Relaxed structures: W2Ru4IrPt

The Pt and Ir atoms of W2Ru4IrPt were arranged in different patterns on the sites that they share. All patterns used one cell of 24 atoms with 6 of these sites, and the atoms and the lattice relaxed.

W2Ru4IrPt (C2), Amm2 order, relaxed in r2SCAN:
{"group": "C2", "cell": {"a": 5.51, "b": 9.444, "c": 4.377, "beta": 90.0}, "sites": [["Ir", "2b", 0, 0.6666, 0.5], ["Pt", "2a", 0, 0.3338, 0], ["Ru", "4c", 0.2493, 0.0816, 0.0002], ["Ru", "4c", 0.2497, 0.9195, 0.5002], ["W", "2a", 0, 0.8368, 0], ["W", "2b", 0, 0.1605, 0.5]]}

W2Ru4IrPt (C2), Amm2 order, relaxed in PBEsol:
{"group": "C2", "cell": {"a": 5.484, "b": 9.408, "c": 4.36, "beta": 90.0}, "sites": [["Ir", "2b", 0, 0.6663, 0.5], ["Pt", "2a", 0, 0.3341, 0], ["Ru", "4c", 0.2497, 0.0817, 0.0003], ["Ru", "4c", 0.25, 0.9193, 0.5003], ["W", "2a", 0, 0.8363, 0], ["W", "2b", 0, 0.1613, 0.5]]}

W2Ru4IrPt (P1), relaxed in PBEsol:
24
Lattice="2.7427 -4.7038 4.3609 2.7423 4.7033 4.3606 -5.4841 0.0001 4.3602" pbc="T T T"
Ru -1.374 -0.75 3.265
Ru 1.368 -0.754 3.277
W -0.017 1.552 3.27
Ru -4.117 0.777 5.444
Ru -1.369 0.779 5.446
Ir -0.003 3.15 5.446
Ru 1.369 -3.931 5.459
Pt -2.743 -1.553 5.453
Ir 2.746 -1.554 5.454
W 0.018 -1.519 5.477
Ru 1.372 0.771 5.45
W 2.724 3.198 5.45
Ir 0 -3.129 7.633
Ru -1.367 -0.755 7.637
Ru 1.372 -0.76 7.629
Ru 4.115 -0.758 7.633
W 0.001 1.54 7.606
Pt -2.744 1.573 7.626
Pt 2.746 1.575 7.633
Ru -1.369 3.954 7.625
W -2.724 -3.166 7.656
W 0.001 -1.517 9.787
Ru -1.37 0.768 9.81
Ru 1.376 0.771 9.815

W2Ru4IrPt (C2), C2 order, relaxed in PBEsol:
{"group": "C2", "cell": {"a": 10.302, "b": 9.407, "c": 7.008, "beta": 96.33}, "sites": [["Ir", "2a", 0, 0.9159, 0], ["Ir", "4c", 0.1664, 0.2485, 0.8329], ["Pt", "2b", 0, 0.7483, 0.5], ["Pt", "4c", 0.167, 0.416, 0.3339], ["Ru", "4c", 0.0829, 0.0015, 0.6675], ["Ru", "4c", 0.0832, 0.1634, 0.1657], ["Ru", "4c", 0.0835, 0.6637, 0.1661], ["Ru", "4c", 0.0836, 0.501, 0.6675], ["Ru", "4c", 0.2493, 0.1634, 0.4997], ["Ru", "4c", 0.2495, 0.0009, 0.9997], ["W", "2a", 0, 0.4182, 0], ["W", "2b", 0, 0.2431, 0.5], ["W", "4c", 0.166, 0.7448, 0.8375], ["W", "4c", 0.1674, 0.9198, 0.3294]]}
